Relaxed surfaces of TiHf4N5 (C2/m)

Miller indices refer to the conventional cell with roughly a = 10.5 Å, b = 3.2 Å, c = 7.7 Å, beta = 119.5°. A slab's termination, or an adsorbate's site, needn't be the most stable one. Unless it was free, the lattice is the bulk crystal's, which may come from another functional.

A (31-2) slab (16 Hf, 20 N and 4 Ti atoms), relaxed in r2SCAN:
40
Lattice="7.0878 0 0 -0.0054 7.0844 0 0 0 21.7614" pbc="T T F"
N 2.126 0.707 7.501
N 6.381 2.129 7.473
N 3.532 3.55 7.483
N 0.708 4.971 7.496
N 4.95 6.376 7.457
Hf 4.319 1.381 7.613
Hf 1.392 2.779 7.594
Hf 5.672 4.326 7.607
Hf 2.807 5.7 7.601
Ti 7.032 7.074 7.738
N 4.24 1.408 9.7
N 1.417 2.834 9.682
N 5.661 4.277 9.695
N 2.85 5.671 9.707
Ti 4.998 6.406 9.742
Hf 2.137 0.682 9.813
Hf 6.368 2.08 9.795
Hf 3.543 3.575 9.823
Hf 0.69 4.985 9.806
N 0.001 7.069 9.768
Hf 4.245 1.377 11.938
Hf 5.652 4.27 11.949
Hf 1.42 2.872 11.967
N 0.694 4.966 11.993
Ti 2.785 5.63 12.02
Hf 0.006 7.051 11.955
N 2.127 0.674 12.067
N 6.372 2.118 12.079
N 3.549 3.544 12.061
N 4.933 6.365 12.054
Ti 0.752 4.962 14.024
Hf 3.47 3.57 14.148
Hf 2.117 0.625 14.155
Hf 6.396 2.172 14.167
Hf 4.977 6.335 14.161
N 4.257 1.402 14.279
N 1.407 2.822 14.288
N 5.663 4.245 14.26
N 2.833 5.66 14.304
N 7.076 7.065 14.265

A (31-2) slab with O added as an adsorbate (16 Hf, 20 N, 1 O and 4 Ti atoms), relaxed in r2SCAN with the first 20 atoms held:
41
Lattice="-0.0054 7.0844 0 -7.0878 0 0 0 0 21.7614" pbc="T T F"
N -0.707 2.129 6.223
N -3.556 3.55 6.233
N -6.38 4.971 6.246
N -2.138 6.376 6.207
N -4.962 0.707 6.251
Hf -5.696 2.779 6.344
Hf -2.769 1.381 6.363
Hf -1.416 4.326 6.357
Hf -4.281 5.7 6.351
Ti -0.056 7.074 6.488
N -5.671 2.834 8.432
N -1.427 4.277 8.445
N -2.848 1.408 8.45
Hf -0.72 2.08 8.545
N -4.238 5.671 8.457
Ti -2.09 6.406 8.492
N -7.086 7.069 8.518
Hf -4.951 0.682 8.563
Hf -3.544 3.575 8.573
Hf -6.398 4.985 8.556
Hf -2.835 1.359 10.719
Hf -5.621 2.894 10.724
Hf -1.491 4.292 10.692
N -6.384 4.966 10.748
Ti -4.23 5.653 10.651
Hf -0.027 7.033 10.711
N -4.973 0.684 10.814
N -0.701 2.117 10.824
N -3.533 3.532 10.89
N -2.145 6.37 10.863
Ti -6.341 4.94 12.737
N -4.367 5.706 12.736
N -1.253 4.186 12.814
Hf -4.965 0.659 12.884
Hf -0.679 2.141 12.909
N -5.644 2.861 13.044
N -0.006 7.034 13.019
N -2.82 1.392 13.06
Hf -3.557 3.677 13.166
Hf -2.147 6.227 13.21
O -2.854 4.968 14.6

A (31-2) slab with O added as an adsorbate (16 Hf, 20 N, 1 O and 4 Ti atoms), relaxed in r2SCAN with the first 20 atoms held:
41
Lattice="-0.0054 7.0844 0 -7.0878 0 0 0 0 21.7614" pbc="T T F"
N -0.707 2.129 6.223
N -3.556 3.55 6.233
N -6.38 4.971 6.246
N -2.138 6.376 6.207
N -4.962 0.707 6.251
Hf -5.696 2.779 6.344
Hf -2.769 1.381 6.363
Hf -1.416 4.326 6.357
Hf -4.281 5.7 6.351
Ti -0.056 7.074 6.488
N -5.671 2.834 8.432
N -1.427 4.277 8.445
N -2.848 1.408 8.45
Hf -0.72 2.08 8.545
N -4.238 5.671 8.457
Ti -2.09 6.406 8.492
N -7.086 7.069 8.518
Hf -4.951 0.682 8.563
Hf -3.544 3.575 8.573
Hf -6.398 4.985 8.556
Hf -2.818 1.318 10.695
Hf -5.666 2.874 10.709
Hf -1.466 4.329 10.707
Ti -4.229 5.665 10.678
N -2.155 6.362 10.729
Hf -0.037 7.036 10.717
N -4.962 0.677 10.829
N -0.717 2.124 10.838
N -3.538 3.54 10.816
N -6.377 4.974 10.775
Ti -6.339 4.94 12.769
Hf -4.949 0.623 12.907
Hf -0.687 2.17 12.925
Hf -3.601 3.582 12.895
N -4.264 5.66 12.933
N -2.827 1.433 12.965
N -5.665 2.832 13.014
N -1.409 4.217 12.951
N -7.046 7.073 12.96
Hf -2.066 6.348 13.461
O -2.123 6.355 15.24
